Relaxed surfaces of MnTiCoFe (F-43m)

Miller indices refer to the conventional cell with roughly a = 5.8 Å. A slab's termination, or an adsorbate's site, needn't be the most stable one. Unless it was free, the lattice is the bulk crystal's, which may come from another functional.

A (110) slab (5 Co, 5 Fe, 5 Mn and 5 Ti atoms, net moment 27.9 μB), relaxed in r2SCAN:
20
Lattice="4.1356 0 0 0 5.8486 0 0 0 22.9712" pbc="T T F"
Fe 2.068 4.411 7.233
Mn 0 0.004 7.332
Ti 0 2.846 7.407
Co 2.068 1.418 7.461
Ti 2.068 0.002 9.443
Fe 0 1.497 9.409
Mn 2.068 2.957 9.412
Co 0 4.385 9.406
Mn 0 0.008 11.486
Co 2.068 1.479 11.486
Ti 0 2.95 11.486
Fe 2.068 4.39 11.486
Ti 2.068 0.002 13.528
Fe 0 1.497 13.562
Mn 2.068 2.957 13.559
Co 0 4.385 13.565
Co 2.068 1.418 15.51
Mn 0 0.004 15.639
Ti 0 2.846 15.565
Fe 2.068 4.411 15.738

A (111) slab (4 Co, 4 Fe, 4 Mn and 4 Ti atoms, net moment 22.1 μB), relaxed in r2SCAN with the first 6 atoms held:
16
Lattice="4.1356 0 0 -2.0678 3.5815 0 0 0 27.3626" pbc="T T F"
Co 0 0 11.571
Mn 0 2.388 12.415
Fe 2.068 1.194 13.259
Ti 0 0 14.103
Co 0 2.388 14.948
Mn 2.068 1.194 15.792
Ti 0 2.388 7.514
Co 2.068 1.194 8.313
Mn 0 0 8.972
Fe 0 2.388 9.814
Ti 2.068 1.194 10.755
Fe 0 0 16.625
Ti 0 2.388 17.418
Co 2.068 1.194 18.511
Mn 0 0 19.072
Fe 0 2.388 19.857

A (100) slab (4 Co, 4 Fe, 4 Mn and 4 Ti atoms, net moment 22.9 μB), relaxed in r2SCAN with the first 8 atoms held:
16
Lattice="4.1356 0 0 0 4.1356 0 0 0 24.9351" pbc="T T F"
Ti 0 0 10.274
Mn 2.068 2.068 10.274
Co 2.068 0 11.736
Fe 0 2.068 11.736
Mn 0 0 13.199
Ti 2.068 2.068 13.199
Fe 2.068 0 14.661
Co 0 2.068 14.661
Mn 0 0 7.321
Ti 2.068 2.068 7.437
Fe 2.068 0 8.723
Co 0 2.068 8.744
Ti 0 0 16.1
Mn 2.068 2.068 16.166
Co 2.068 0 17.485
Fe 0 2.068 17.796

A (331) slab (8 Co, 8 Fe, 8 Mn and 8 Ti atoms, net moment 45.1 μB), relaxed in r2SCAN with the first 12 atoms held:
32
Lattice="4.1356 0 0 2.0678 9.0133 0 0 0 25.0986" pbc="T T F"
Mn 4.136 6.641 10.704
Fe 2.068 5.218 11.04
Ti 4.136 3.795 11.375
Co 2.068 2.372 11.711
Mn 4.136 0.949 12.046
Fe 4.136 8.539 12.382
Ti 2.068 7.116 12.717
Co 4.136 5.693 13.052
Mn 2.068 4.269 13.388
Fe 4.136 2.846 13.723
Ti 2.068 1.423 14.059
Co 0 0 14.394
Ti 4.136 2.86 7.547
Co 2.068 1.372 7.828
Mn 2.068 8.99 7.993
Fe 4.136 7.518 8.242
Ti 2.068 6.044 8.72
Co 4.136 4.75 9.111
Mn 2.068 3.33 9.322
Fe 4.136 1.918 9.662
Ti 2.068 0.453 10.058
Co 2.068 8.022 10.349
Mn 4.136 7.632 14.738
Fe 2.068 6.209 15.083
Ti 4.136 4.762 15.373
Mn 4.136 1.833 15.962
Co 2.068 3.252 15.97
Fe 2.068 0.579 16.559
Ti 2.068 8.036 16.72
Co 4.136 6.65 16.972
Mn 2.068 5.33 17.49
Fe 4.136 3.668 17.552

A (210) slab (16 Co, 16 Fe, 16 Mn and 16 Ti atoms, net moment 92.3 μB), relaxed in r2SCAN:
64
Lattice="5.8486 0 0 0 13.0779 0 0 0 25.1623" pbc="T T F"
Mn 0.016 0.052 7.375
Ti 2.981 0.077 7.499
Fe 1.471 11.144 7.859
Fe 4.367 5.116 7.964
Co 4.396 11.24 8.068
Co 1.499 4.837 8.191
Mn 5.81 9.174 8.548
Mn 2.945 2.779 8.621
Ti 3.005 9.198 8.636
Ti 0.006 2.733 8.702
Fe 1.448 7.113 9.094
Co 1.47 0.744 9.286
Fe 4.375 0.745 9.263
Co 4.391 7.158 9.289
Mn 5.842 5.255 10.029
Ti 0.008 11.805 9.96
Mn 2.908 11.808 9.951
Ti 2.92 5.243 10.103
Co 1.464 9.8 10.528
Fe 4.358 9.804 10.546
Fe 1.424 3.275 10.611
Co 4.398 3.286 10.632
Mn 2.904 7.834 11.229
Ti 5.844 7.848 11.237
Ti 2.915 1.325 11.286
Mn 5.841 1.314 11.302
Fe 1.456 12.434 11.906
Co 4.382 12.427 11.903
Co 1.449 5.89 11.989
Fe 4.385 5.908 11.987
Ti 2.907 10.464 12.529
Mn 5.846 10.465 12.537
Mn 2.922 3.92 12.625
Ti 5.831 3.922 12.633
Fe 1.46 8.477 13.175
Co 4.373 8.496 13.174
Co 1.457 1.959 13.259
Fe 4.381 1.952 13.256
Ti 2.919 6.537 13.926
Mn 5.828 6.551 13.933
Mn 2.917 13.072 13.86
Ti 5.839 13.061 13.877
Co 1.473 11.1 14.53
Fe 1.434 4.582 14.616
Co 4.388 4.586 14.634
Fe 4.348 11.111 14.551
Mn 2.918 9.13 15.133
Ti 5.844 9.142 15.059
Ti 2.932 2.581 15.203
Mn 5.832 2.578 15.211
Fe 1.45 0.563 15.9
Co 4.394 0.564 15.877
Co 1.467 7.227 15.873
Fe 4.372 7.272 16.069
Ti 0.081 5.188 16.526
Mn 0.021 11.607 16.541
Ti 2.93 11.653 16.46
Mn 2.886 5.212 16.614
Co 4.423 9.549 16.971
Co 1.472 3.146 17.095
Fe 1.443 9.27 17.198
Fe 4.396 3.241 17.303
Ti 0.057 1.231 17.663
Mn 2.941 1.256 17.787
